Relaxed structures: AlSr on amorphous HfSiO4

The learned potential PET-MAD made the oxide and the electrode by melting and quenching. DFT then relaxed the atoms toward forces of 0.1 eV/Å.

A periodic stack of oxide and electrode (Al17Hf19O76Si19Sr16), relaxed in r2SCAN:
147
Lattice="10.5 0 0 0 10.5 0 0 0 25.4177" pbc="T T T"
O 0.65 0.247 0.485
O 7.541 6.91 0.469
Si 9.817 1.203 0.57
O 6.656 2.203 0.731
O 1.949 8.65 0.839
O 6.027 9.078 1.098
Hf 10.42 8.153 1.182
O 3.564 6.415 1.394
Si 7.191 8.06 1.541
O 10.343 6.287 1.631
Hf 5.943 0.512 1.758
O 8.584 8.885 1.772
O 5.669 4.922 1.904
O 3.993 0.397 2.036
O 9.289 1.258 2.092
O 3.277 3.846 2.296
O 8.702 4.277 2.272
Si 4.102 5.243 2.325
Hf 6.861 3.548 2.445
Hf 2.056 10.12 2.353
Si 9.855 5.266 2.765
O 0.234 9.359 2.877
O 6.966 7.34 2.999
O 5.54 2.151 3.102
Hf 3.411 2.097 3.165
O 7.027 0.075 3.349
Hf 9.029 10.297 3.5
O 0.629 4.703 3.581
O 2.807 8.828 3.739
O 4.186 5.677 3.906
O 9.235 6.212 4.035
O 1.783 0.909 4.071
Si 7.955 7.243 4.267
O 6.845 3.954 4.564
O 8.568 8.627 4.788
O 9.208 0.883 5.195
O 3.849 1.499 5.242
Si 2.493 8.33 5.222
Sr 6.314 1.409 5.353
Hf 0.616 5.482 5.39
Si 3.837 5.783 5.466
O 7.121 6.54 5.469
O 1.09 7.482 5.452
Si 2.434 0.774 5.567
Si 6.644 5.016 5.747
O 2.462 5.004 5.841
O 3.672 7.361 5.832
O 9.823 3.766 5.884
O 2.465 9.716 6.153
O 5.104 5.134 6.316
O 1.504 1.499 6.695
Hf 10.031 1.744 6.725
O 7.507 4.569 7.094
Sr 9.518 8.346 7.126
Si 9.147 4.42 7.238
O 9.962 5.84 7.243
O 9.576 3.286 8.305
Sr 1.987 10.411 8.849
Sr 6.277 9.644 8.974
Sr 5.889 5.073 9.247
Sr 0.33 5.279 9.939
Sr 9.113 1.698 10.321
Al 8.164 7.417 10.745
Al 3.27 4.643 11.567
Al 0.199 8.151 11.632
Sr 4.543 1.494 11.651
Al 1.457 2.713 11.733
Al 7.966 4.755 11.761
Sr 3.825 7.939 11.853
Al 1.432 10.466 12.13
Al 7.197 9.652 12.28
Al 5.584 4.681 12.828
Al 1.481 6.016 12.913
Al 10.197 4.123 13.168
Al 9.511 9.937 13.495
Sr 7.55 2.227 14.058
Al 0.613 1.37 14.246
Al 5.466 10.03 14.219
Sr 8.142 6.869 14.254
Al 2.848 10.17 14.371
Al 0.888 8.297 14.544
Sr 3.193 3.355 14.7
Al 0.74 5.691 15.425
Sr 4.442 7.167 15.804
Al 10.351 3.263 15.864
O 6.997 7.16 16.405
Sr 9.25 10.014 16.919
Si 6.897 7.614 17.922
Sr 8.427 4.388 18.247
O 7.181 9.207 18.16
Sr 1.527 2.007 18.512
O 5.431 7.106 18.465
O 8.097 6.869 18.84
O 10.224 8.644 19.092
O 2.552 5.565 19.221
O 4.696 10.42 19.338
O 10.338 5.926 19.44
O 5.664 4.078 19.538
Hf 4.488 5.7 19.532
Si 9.484 7.309 19.602
Hf 6.631 10.204 19.841
Si 1.229 5.3 20.141
O 2.145 9.856 20.074
O 1.04 3.693 20.244
Si 3.514 0.164 20.409
O 6.626 1.631 20.511
O 3.005 1.723 20.497
O 8.045 3.612 20.575
O 0.269 1.193 20.651
Si 6.436 3.244 20.707
Hf 0.288 9.645 20.886
O 6.707 8.577 20.957
Hf 8.878 1.799 21.148
O 9.22 7.774 21.19
O 4.52 5.995 21.391
O 1.329 5.989 21.565
O 4.259 10.299 21.84
Hf 1.622 2.446 21.88
Si 7.769 8.025 22.028
O 5.83 3.499 22.189
O 1.167 8.584 22.358
O 10.165 2.894 22.672
O 2.879 3.642 22.682
O 7.516 6.583 22.684
O 7.821 1.322 22.944
O 10.121 10.484 22.919
Hf 4.204 5.009 23.076
O 2.3 0.871 23.186
Si 3.846 0.275 23.333
O 7.887 9.099 23.252
Hf 0.967 6.72 23.384
Si 8.635 0 23.545
O 4.957 1.216 24.014
Hf 6.434 2.554 24.089
Si 9.71 3.699 24.056
O 8.067 3.963 24.135
O 10.393 5.138 24.125
O 2.711 5.963 24.074
O 5.16 6.761 24.166
Hf 1.372 9.55 24.185
O 3.532 9.499 24.301
Hf 6.918 5.851 24.395
O 5.511 4.28 24.516
O 10.357 8.112 24.626
O 8.674 0.347 25.131
Hf 3.481 7.519 25.137
O 10.036 2.653 25.284

A periodic stack of oxide and electrode (Al17Hf19O76Si19Sr16), relaxed in r2SCAN:
147
Lattice="10.5 0 0 0 10.5 0 0 0 24.3444" pbc="T T T"
O 1.335 4.162 0.042
O 8.897 0.663 0.104
O 3.857 5.01 0.118
O 5.155 0.478 0.251
O 1.84 7.254 0.267
O 3.471 2.4 0.503
Si 2.792 3.929 0.658
O 7.386 8.318 0.859
Hf 1.238 9.072 0.94
Hf 5.653 9.079 1.02
O 9.842 2.761 1.32
Si 9.606 1.183 1.473
Hf 8.664 6.955 1.451
O 9.306 5.04 1.715
Hf 4.918 1.797 1.841
O 0.466 0.376 1.875
O 5.782 3.547 2.025
O 2.822 4.057 2.28
O 10.024 8.289 2.301
O 6.271 0.229 2.435
O 7.039 6.066 2.553
O 4.86 8.138 2.624
O 8.671 1.187 2.861
Si 6.479 4.612 3.032
O 2.517 9.303 2.961
Hf 9.637 3.777 3.241
O 3.684 1.338 3.282
Si 7.428 0.356 3.575
O 1.005 2.572 3.607
Si 1.904 3.983 3.585
O 0.721 5.065 3.608
Hf 1.766 0.634 3.724
O 7.67 3.769 3.723
Si 3.769 8.573 3.743
Si 9.676 8.736 3.865
O 8.114 9.37 3.869
O 5.403 5.017 4.25
O 0.242 9.766 4.502
O 3.234 7.286 4.626
O 9.411 7.286 4.555
Sr 6.58 7.451 4.742
O 2.91 3.999 4.826
O 4.647 9.451 4.802
O 6.74 1.001 4.879
O 9.549 4.105 5.352
Si 4.391 4.336 5.354
O 2.53 0.652 5.534
Hf 4.608 0.857 5.621
O 5.03 2.985 5.948
Hf 10.024 5.915 5.92
Si 2.975 6.769 6.173
Sr 7.629 3.005 6.29
O 4.106 5.555 6.442
O 1.452 6.23 6.372
Sr 1.255 9.639 6.955
O 3.148 7.915 7.269
O 4.825 0.417 7.437
Al 8.142 7.051 7.741
Sr 5.051 8.757 8.548
Sr 5.358 5.088 8.96
Sr 1.263 6.774 9.166
Al 8.801 4.997 9.35
Sr 4.263 1.335 9.765
Sr 0.03 2.345 9.774
Si 1.453 10.119 9.999
Al 8.426 7.493 10.43
Al 7.32 2.976 10.528
Al 2.729 3.93 10.877
Al 3.634 6.271 11.541
Al 5.899 7.811 11.632
Al 2.596 8.618 11.572
Al 7.349 5.292 11.728
Al 10.453 8.866 11.781
Al 5.12 3.516 12.231
Sr 7.765 0.164 12.343
Sr 0.212 5.492 12.414
Al 4.553 9.853 12.701
Sr 1.795 1.18 12.845
Al 8.182 7.352 13.259
Al 5.325 5.975 13.574
Al 5.196 1.452 14.119
Al 6.023 8.518 14.392
Sr 7.507 3.882 14.803
Sr 2.428 8.149 14.87
Sr 3.373 3.905 15.359
Al 5.185 6.554 16.16
Sr 8.417 7.567 16.558
O 0.328 8.666 16.881
O 0.433 0.888 16.983
Sr 6.333 0.444 17.388
O 10.482 3.465 17.432
O 7.994 4.377 17.6
Si 10.231 10.035 17.581
O 2.453 2.554 17.691
O 10.035 6.086 17.718
O 8.598 10.044 17.67
Si 0.847 2.181 17.898
O 5.102 2.897 17.915
Si 9.515 4.603 18.123
Hf 6.057 4.646 18.438
Si 3.782 2.257 18.633
O 3.989 0.63 18.774
Hf 0.449 7.621 18.769
O 0.162 9.756 19.138
O 4.529 5.637 19.186
O 0.57 1.764 19.414
O 2.488 8.351 19.351
O 9.665 4.455 19.75
O 1.304 5.948 19.848
Hf 8.764 9.139 19.95
O 6.99 0.017 19.99
O 3.636 2.891 20.09
O 7.317 7.657 20.101
O 6.787 4.262 20.237
Hf 3.232 6.613 20.219
Hf 3.53 9.818 20.228
Si 0.426 4.84 20.694
O 4.711 8.147 20.735
O 1.402 3.6 20.925
O 10.107 7.923 20.895
Hf 0.837 1.616 21.341
Si 6.247 7.762 21.294
O 2.271 0.137 21.461
Si 6.518 0.088 21.533
Si 3.361 3.513 21.589
O 4.888 0.294 21.672
O 9.694 0.277 21.674
O 3.339 5.161 21.731
O 2.273 7.446 22.019
Hf 6.423 4.435 22.123
O 10.486 5.362 22.16
O 6.003 6.412 22.17
O 6.765 9.079 22.174
O 4.849 3.211 22.323
O 7.356 1.188 22.412
O 2.515 2.39 22.489
Hf 0.315 7.428 22.685
O 9.937 2.439 22.79
Si 8.935 1.118 22.864
Hf 3.622 0.887 23.293
O 7.915 4.143 23.341
Hf 3.408 6.694 23.544
O 0.003 9.008 23.82
O 4.611 8.12 24.031
Hf 9.802 4.341 24.071
O 9.488 6.485 24.067
O 2.505 10.214 24.32

A periodic stack of oxide and electrode (Al17Hf19O76Si19Sr16), relaxed in r2SCAN:
147
Lattice="10.5 0 0 0 10.5 0 0 0 24.7363" pbc="T T T"
O 8.395 5.325 0.087
O 5.174 9.974 0.152
O 3.013 5.831 0.348
Hf 0.789 2.485 0.372
O 9.374 2.435 0.567
Hf 9.726 6.88 0.7
Si 1.674 9.479 0.926
O 7.648 10.304 1.013
O 0.746 8.223 1.193
O 4.935 7.694 1.433
O 0.821 0.342 1.53
Si 4.646 9.291 1.539
O 8.318 7.759 1.705
O 3.068 9.509 1.794
O 1.806 3.047 1.999
O 7.217 3.446 2.034
Hf 3.861 6.227 2.011
O 10.406 5.588 2.118
O 4.347 4.061 2.185
Hf 7.709 9.291 2.722
Si 5.904 4.025 2.776
O 5.571 9.813 2.767
Si 3.107 3.06 2.884
O 5.994 5.663 3.033
Si 0.19 0.358 3.109
O 3.855 1.685 3.161
O 9.956 1.778 3.345
O 2.739 7 3.434
O 9.58 9.715 3.43
Si 10.064 5.648 3.662
Hf 8.148 2.422 3.774
O 7.273 0.685 3.995
O 8.469 5.513 3.977
O 1.437 0.177 4.115
O 5.944 3.097 4.097
O 2.813 3.9 4.239
Hf 5.202 0.824 4.316
Si 7.028 6.257 4.276
O 0.185 7.037 4.334
O 7.258 7.85 4.296
O 0.263 4.484 4.564
Si 1.785 7.206 4.717
O 3.955 9.914 4.906
Si 1.717 4.412 5.324
Si 2.414 10.143 5.309
O 8.084 2.992 5.61
O 6.341 5.607 5.575
O 1.83 8.59 5.567
O 2.139 5.963 5.729
Sr 9.301 8.517 5.856
O 5.176 1.649 6.223
Hf 6.128 3.605 6.316
O 2.365 0.678 6.531
O 1.513 3.466 6.592
O 4.232 4.056 6.67
Hf 3.187 2.413 7.265
Sr 9.645 3.281 7.444
Sr 4.649 6.424 7.365
Sr 5.84 0.577 8.486
Al 8.581 6.494 8.844
Al 8.698 9.378 8.812
Al 6.799 4.21 9.05
Al 6.542 8.112 9.82
Al 4.232 4.549 9.915
Al 3.316 2.069 10.069
Al 8.436 2.674 10.508
Sr 0.585 4.726 10.74
Sr 0.49 0.559 10.871
Al 7.729 0.045 10.956
Al 9.041 7.965 11.081
Al 5.772 2.65 11.154
Sr 3.611 7.42 11.632
Sr 6.972 5.503 12.221
Al 3.671 4.043 12.423
Al 6.643 8.771 12.393
Sr 4.175 0.734 13.289
Al 1.498 2.896 13.49
Sr 8.336 1.852 13.69
Al 1.774 5.5 13.749
Sr 9.291 8.502 14.3
Al 5.675 8.037 14.645
Al 4.183 5.782 14.688
Al 0.904 0.763 14.797
Sr 2.407 8.46 15.909
Sr 10.075 4.734 16.181
Sr 2.822 3.156 16.694
Sr 5.649 6.488 17.547
O 1.093 4.433 17.967
Si 0.696 6.923 17.984
O 0.36 8.589 18.004
Sr 7.161 2.276 18.34
O 9.639 6.266 18.323
O 3.179 0.077 18.621
O 6.014 10.001 18.647
O 8.599 9.892 18.714
O 0.564 0.353 19.148
O 2.233 2.506 19.145
O 4.204 8.166 19.109
Si 10.155 9.51 19.127
O 6.587 4.902 19.245
O 7.286 7.537 19.186
Si 4.465 9.761 19.211
Si 7.295 9.135 19.316
Si 2.034 0.961 19.443
O 1.53 6.73 19.531
O 8.731 3.648 19.813
Hf 1.536 4.529 19.806
O 3.512 5.145 19.805
Hf 8.431 5.707 19.791
O 5.614 2.434 20.426
O 9.982 8.676 20.51
Hf 5.176 4.34 20.559
O 7.93 1.345 20.653
O 4.54 10.319 20.726
Hf 3.506 7.137 20.767
O 10.328 5.432 20.899
O 6.998 9.352 20.942
O 2.132 0.851 21.138
O 10.345 2.107 21.141
Si 8.825 2.616 21.062
O 5.306 6.28 21.315
O 2.178 8.646 21.365
Hf 6.173 0.832 21.509
Hf 0.508 7.328 21.566
O 1.891 3.481 21.733
O 8.047 6.343 21.759
Si 1.233 2.02 21.928
O 2.25 6.158 22.074
Hf 6.545 7.719 22.082
O 4.548 8.379 22.349
O 8.381 3.302 22.491
Hf 3.253 9.917 22.509
O 4.396 4.012 22.558
O 4.44 1.267 22.811
Hf 9.477 5.199 22.968
O 7.018 0.577 23.287
O 1.053 1.486 23.411
Hf 2.553 4.755 23.469
O 10.309 7.174 23.461
Si 4.506 2.705 23.6
O 7.073 8.495 23.794
O 0.638 4.283 24.017
O 2.185 9.671 24.141
O 5.868 2.938 24.406
O 3.104 2.954 24.399
Si 6.785 9.976 24.437
Hf 7.843 3.41 24.594

A periodic stack of oxide and electrode (Al17Hf19O76Si19Sr16), relaxed in r2SCAN:
147
Lattice="10.5 0 0 0 10.5 0 0 0 25.3998" pbc="T T T"
Hf 3.502 5.138 0.031
O 9.165 1.974 0.102
Hf 4.986 1.567 0.202
O 5.508 5.38 0.223
O 7.68 6.979 0.25
O 3.836 10.218 0.158
O 6.645 2.69 0.265
O 3.744 3.138 0.444
Si 6.054 6.859 0.433
Si 10.498 1.189 0.516
Hf 0.093 5.641 0.543
O 10.242 10.088 0.519
O 1.529 4.292 0.819
O 10.337 7.655 0.906
Si 8.062 2.779 0.974
O 8.62 4.293 1.211
O 1.99 9.103 1.469
Si 0.403 9.017 1.594
O 5.869 0.716 1.75
O 3.403 6.265 1.72
Si 3.317 9.982 1.731
O 0.409 1.643 2.034
O 3.179 1.065 2.108
Hf 2.312 2.885 2.062
O 6.136 7.088 2.053
Hf 7.898 5.925 2.385
O 8.045 1.944 2.527
O 4.416 9.123 2.529
O 9.859 5.898 2.767
Si 6.634 1.115 3.072
O 3.491 4.074 3.128
O 10.408 9.325 3.072
Si 3.47 5.702 3.216
O 0.852 3.599 3.482
Hf 5.549 8.152 3.728
O 7.181 4.752 3.766
Hf 10.028 2.094 3.89
O 7.712 7.428 3.924
O 6.957 10.129 3.857
O 2.135 6.121 4.109
O 2.393 9.766 4.105
O 5.939 1.987 4.195
O 4.629 6.386 4.16
Hf 0.419 5.289 4.49
O 9.191 0.353 4.927
Hf 0.6 9.649 4.935
O 9.198 3.639 4.963
O 0.932 1.348 5.072
Si 7.775 4.438 5.231
O 10.213 7.594 5.208
Si 8.606 7.418 5.281
Si 7.743 10.255 5.33
O 4.589 8.876 5.37
Si 3.286 9.839 5.494
O 3.704 0.903 5.792
O 8.404 5.883 5.894
O 7.962 8.752 6.038
O 1.207 4.375 6.124
Hf 5.453 2.178 6.166
Hf 2.223 2.535 6.344
O 3.95 3.515 6.258
O 6.832 3.71 6.281
O 6.92 0.603 6.387
Sr 3.507 5.943 6.446
O 2.021 9.315 6.45
Sr 10.081 4.479 8.103
Sr 7.302 9.842 8.531
Al 4.063 0.737 8.66
Al 1.799 2.152 9.022
Sr 1.318 9.246 9.054
Al 4.457 8.554 9.421
Al 9.765 1.589 9.9
Sr 6.189 2.31 10.723
Sr 2.866 5.479 10.702
Al 10.106 6.531 10.819
Al 9.105 3.887 11.22
Al 5.972 9.31 11.565
Al 3.388 8.806 11.802
Sr 6.927 6.172 12.001
Sr 1.546 2.235 12.279
Sr 9.197 9.643 12.346
Al 1.362 7.316 12.747
Al 10.346 5.143 13.183
Al 4.496 3.778 13.635
Al 1.78 9.717 13.708
Sr 4.962 0.509 14.13
Al 2.274 5.048 14.282
Sr 8.062 3.102 14.426
Sr 4.128 7.505 14.817
Al 0.207 0.899 15.059
Al 2.634 2.452 15.358
Al 0.405 3.828 15.736
Sr 0.261 7.488 15.895
Al 2.463 10.353 16.175
Sr 3.172 4.205 18.172
Sr 0.441 1.589 18.3
O 0.26 7.633 18.399
O 8.52 9.015 18.716
O 6.41 0.298 18.918
Si 1.825 6.97 18.913
Sr 3.955 9.279 18.952
O 4.618 2.321 19.253
Si 9.992 8.701 19.358
O 1.404 5.489 19.539
Si 7.298 9.597 19.621
O 0.314 10.078 19.651
Si 6.028 1.696 19.759
O 7.272 2.739 19.846
O 6.226 8.362 19.887
O 1.783 2.721 20.095
O 2.189 8.034 20.146
O 2.886 0.08 20.736
O 10.019 8.129 20.887
Hf 3.475 1.97 21.043
O 7.906 10.159 20.976
Hf 1.165 4.366 21.238
O 5.564 1.239 21.272
O 3.455 4.202 21.277
O 4.922 6.515 21.284
O 9.528 4.613 21.434
Si 6.187 7.542 21.355
Hf 1.318 9.477 21.391
Hf 7.727 3.671 21.553
O 7.553 6.708 21.551
Si 4.558 5.112 22.086
O 5.953 4.282 22.161
Hf 9.502 6.682 22.25
O 1.266 6.151 22.296
O 5.83 8.776 22.391
O 0.845 0.474 22.628
Hf 7.168 0.365 22.694
O 8.006 2.147 22.651
O 1.039 3.173 22.858
O 2.77 8.387 23.045
O 3.146 1.672 23.058
Si 1.538 1.737 23.375
O 0.315 8.177 23.384
O 3.865 5.465 23.489
Si 1.666 7.218 23.465
O 5.532 0.52 23.925
Hf 4.456 9.252 23.853
O 8.1 9.791 24.026
O 9.71 5.901 24.242
Hf 9.01 8.194 24.622
O 1.847 6.481 24.895
O 1.262 1.58 24.997
O 5.2 7.921 25.003

A periodic stack of oxide and electrode (Al17Hf19O76Si19Sr16), relaxed in r2SCAN:
147
Lattice="10.5 0 0 0 10.5 0 0 0 26.0905" pbc="T T T"
O 10.284 2.804 0.01
O 5.562 2.707 0.425
O 4.886 8.202 0.386
O 7.106 4.878 0.461
O 9.692 0.124 1.07
Si 5.979 4.045 1.227
O 4.562 4.878 1.412
Hf 0.941 6.848 1.459
Si 1.918 9.94 1.536
O 7.863 7.565 1.575
Hf 10.223 1.976 1.718
O 9.735 5.687 1.68
O 3.025 6.662 1.786
Si 4.892 8.945 1.864
Hf 8.068 9.533 1.871
O 3.465 9.733 1.921
O 6.154 9.96 1.998
O 1.494 0.885 2.196
O 0.982 8.791 2.183
O 8.43 2.038 2.583
Si 3.421 5.291 2.557
O 6.441 3.744 2.744
O 2.123 4.359 2.669
O 4.982 7.951 3.127
Hf 8.554 6.583 3.288
Si 7.767 3.176 3.537
O 1.356 6.599 3.538
O 0.426 2.742 3.615
O 8.883 8.996 3.636
O 8.798 4.415 3.826
Hf 0.563 4.813 4.098
O 4.133 5.423 4.055
Hf 0.271 8.249 4.122
Hf 1.87 1.462 4.181
O 3.786 1.841 4.156
O 1.842 9.863 4.468
O 7.087 2.497 4.857
O 7.128 6.915 4.888
Hf 5.27 7.328 4.938
O 9.883 6.46 4.955
Hf 5.217 2.161 5.388
O 1.986 4.553 5.506
Si 3.543 4.99 5.602
O 5.178 8.976 6.01
O 1.252 1.113 6.076
Si 1.514 10.003 6.111
O 4.506 3.798 6.153
O 0.347 8.881 6.205
O 3.971 6.363 6.343
O 5.026 0.936 6.935
Sr 8.799 7.444 6.97
O 2.849 9.797 7.05
Si 4.52 9.872 7.182
O 4.791 9.387 8.68
Sr 4.187 6.897 8.902
Sr 6.186 2.824 9.021
Sr 2.671 0.26 9.694
Al 7.328 5.958 9.741
Al 10.107 9.371 9.756
Sr 0.535 4.348 10.109
Sr 6.713 9.442 10.589
Al 9.466 1.163 10.845
Al 1.515 7.866 10.845
Al 9.267 7.159 10.94
Al 3.863 3.913 11.054
Al 4.755 1.57 11.843
Al 5.669 6.125 11.852
Al 2.969 6.112 12.161
Sr 7.963 3.632 12.342
Al 10.238 9.153 12.428
Al 0.391 6.324 12.798
Sr 1.259 1.804 13.176
Al 8.545 0.315 13.486
Sr 3.947 9.004 13.485
Al 6.13 1.172 14.017
Sr 7.989 7.128 14.136
Sr 4.437 4.079 14.308
Al 0.24 4.659 14.845
Al 2.121 6.628 14.915
Al 7.061 9.87 15.892
Sr 8.436 2.549 16.174
Sr 0.098 9.481 16.178
Al 5.011 0.959 16.479
Sr 4.606 7.682 17.245
Sr 2.204 2.876 17.476
O 10.138 9.471 18.678
O 8.13 7.483 19.008
O 5.286 6.253 19.192
Sr 6.616 0.803 19.577
Si 9.353 8.38 19.589
Hf 0.193 0.745 19.666
O 1.919 1.827 19.79
O 9.393 2.222 19.927
O 3.962 3.329 20.013
O 7.929 4.453 20.1
O 0.043 4.685 20.216
O 2.252 6.08 20.224
Hf 7.079 6.212 20.165
O 10.44 7.373 20.224
Hf 3.995 5.269 20.371
O 4.294 0.682 20.601
Si 3.299 1.958 20.614
Si 9.288 3.709 20.658
O 8.65 9.473 20.675
Si 0.716 6.066 20.786
O 0.936 10.357 21.329
O 6.128 9.441 21.441
O 5.518 5.805 21.688
O 7.713 7.283 21.7
Si 7.616 8.875 21.813
O 6.558 1.518 22.002
O 9.263 3.541 22.235
O 3.191 2.1 22.276
O 0.745 6.138 22.383
Hf 4.949 0.198 22.523
O 3.662 4.567 22.607
Si 1.215 10.177 22.892
Si 5.198 5.088 23.136
O 6.266 3.89 23.239
O 2.869 10.118 23.192
Si 2.844 3.31 23.339
O 8.018 9.368 23.307
Si 6.829 2.377 23.36
O 1.306 3.549 23.52
O 0.55 8.804 23.581
O 0.319 0.684 23.866
O 5.57 1.552 24.149
O 8.145 2.286 24.237
Hf 9.907 3.375 24.171
Hf 0.895 6.839 24.208
O 2.86 7.514 24.188
O 5.535 9.34 24.152
O 4.989 5.82 24.508
Si 7.07 8.879 24.598
O 9.672 5.323 24.676
O 3.586 3.069 24.758
O 7.341 7.324 24.847
Hf 3.513 9.31 25.121
Hf 10.075 9.843 25.248
Si 4.617 1.997 25.433
O 7.932 9.676 25.748
O 1.708 5.84 25.814
O 10.204 7.765 25.804
O 3.925 0.666 25.882
Hf 3.637 6.517 25.872
O 1.562 9.957 26.021
Hf 8.471 6.231 26.067

A periodic stack of oxide and electrode (Al17Hf19O76Si19Sr16), relaxed in r2SCAN:
147
Lattice="10.5 0 0 0 10.5 0 0 0 24.7817" pbc="T T T"
O 4.711 3.425 0.138
O 2.781 5.433 0.136
O 2.683 8.077 0.068
Si 6.01 6.443 0.198
O 6.755 4.991 0.278
Si 6.314 3.43 0.439
Si 2.255 9.62 0.352
O 10.134 6.296 0.73
O 7.003 7.586 0.676
O 6.012 10.323 0.866
Si 3.166 6.78 0.963
Si 9.843 10.209 0.955
O 2.34 3.109 1.166
O 4.752 6.605 1.223
O 3.369 10.355 1.239
O 0.93 9.776 1.38
O 8.942 9.099 1.637
O 9.534 3.618 1.672
O 6.83 2.865 1.851
O 9.805 1.007 1.959
Si 4.791 10.485 1.969
Hf 7.112 8.812 2.218
O 2.473 6.997 2.38
Hf 9.958 5.316 2.454
Si 2.306 3.52 2.726
O 4.763 1.361 2.766
Hf 8.466 2.45 2.856
O 1.28 4.732 3.008
O 5.053 9.232 3.004
O 7.404 0.194 3.381
Hf 0.817 0.395 3.365
O 1.889 2.156 3.538
O 3.708 3.8 3.456
O 7.29 7.427 3.616
O 8.733 4.278 3.943
Hf 2.254 6.516 4.274
O 10.49 6.541 4.26
Hf 3.852 1.893 4.402
O 0.297 9.413 4.405
O 9.883 1.462 4.466
O 2.709 0.061 4.652
Si 6.946 0.726 4.827
O 7.242 2.354 4.771
O 4.218 6.84 4.755
Hf 4.297 8.885 5.064
Si 7.061 7.171 5.182
O 5.404 0.461 5.318
O 6.684 5.599 5.511
Hf 8.154 4.013 5.831
O 2.531 5.189 5.782
Si 9.934 6.712 5.774
O 4.535 3.071 5.866
O 8.511 7.504 5.933
O 6.114 8.26 5.926
O 8.016 0.228 6.012
Si 9.467 1.083 6.012
Hf 4.533 5.066 5.991
Hf 1.472 9.229 6.027
O 9.641 5.258 6.464
O 0.574 7.49 6.644
O 0.105 0.252 6.817
O 9.177 2.492 6.791
O 3.32 9.107 6.849
Sr 5.535 1.857 7.685
Sr 1.412 5.211 7.865
Sr 7.566 8.707 8.058
Al 4.764 5.274 8.793
Sr 10.403 1.512 9.074
Sr 3.515 8.572 9.286
Al 3.168 3.015 9.71
Al 7.423 0.647 10.472
Al 4.675 0.972 10.714
Sr 6.842 3.799 10.871
Al 3.338 5.3 11.102
Al 5.521 6.727 11.191
Sr 10.462 5.465 11.645
Al 5.827 9.297 11.647
Al 9.422 2.12 12.18
Sr 9.302 9.298 12.492
Sr 2.173 2.436 12.936
Al 7.316 6.126 13.26
Al 4.704 4.878 13.386
Sr 3.177 7.797 13.595
Sr 6.431 1.357 13.664
Al 9.156 3.91 14.189
Al 6.663 8.61 14.229
Al 1.212 5.088 14.684
Al 9.746 1.367 14.822
Al 6.642 4.262 15.027
Al 5.633 6.591 15.393
Al 8.328 9.913 15.767
Sr 9.177 6.702 15.881
Sr 3.687 4.38 16.698
Hf 0.281 3.238 16.843
Sr 7.512 2.296 17.375
O 2.047 2.74 17.774
O 9.271 4.356 17.773
O 10.087 1.805 18.33
O 8.627 6.907 18.389
Sr 6.373 8.524 18.433
Sr 1.138 10.134 18.645
Si 8.537 5.246 18.878
O 6.988 4.848 19.025
O 3.968 3.754 19.133
Si 2.7 2.748 19.286
O 7.956 0.828 19.378
O 3.082 1.206 19.729
Si 9.422 1.537 19.774
Si 9.442 7.282 19.821
O 0.455 7.798 19.759
O 5.91 2.269 20.02
O 5.782 10.157 20.219
Hf 5.619 4.225 20.337
O 9.34 5.685 20.262
Si 6.717 0.955 20.437
O 1.649 3.327 20.38
O 10.214 0.388 20.572
O 9.056 2.893 20.577
O 8.476 8.294 20.647
Hf 3.806 10.272 20.963
O 6.208 7.368 21.186
O 4.371 5.522 21.274
O 1.887 9.77 21.267
Hf 1.737 7.71 21.425
O 7.392 1.171 21.924
O 6.853 4.151 21.88
O 3.715 8.013 21.941
Si 4.866 6.859 22.002
Si 7.537 7.942 21.972
Hf 1.021 3.745 22.188
O 1.196 5.896 22.258
Hf 8.328 3.09 22.481
Hf 0.337 0.045 22.561
O 4.75 0.322 22.71
O 0.015 2.043 22.675
O 0.275 8.279 22.706
O 8.294 6.861 22.87
O 7.15 9.198 22.875
O 9.711 4.472 23.061
O 2.569 3.406 23.321
O 5.357 6.647 23.518
Hf 6.413 0.346 23.606
Hf 10.075 6.437 23.552
O 1.881 10.435 23.832
O 7.04 2.416 24.116
O 9.555 10.442 24.192
Si 3.15 3.844 24.748
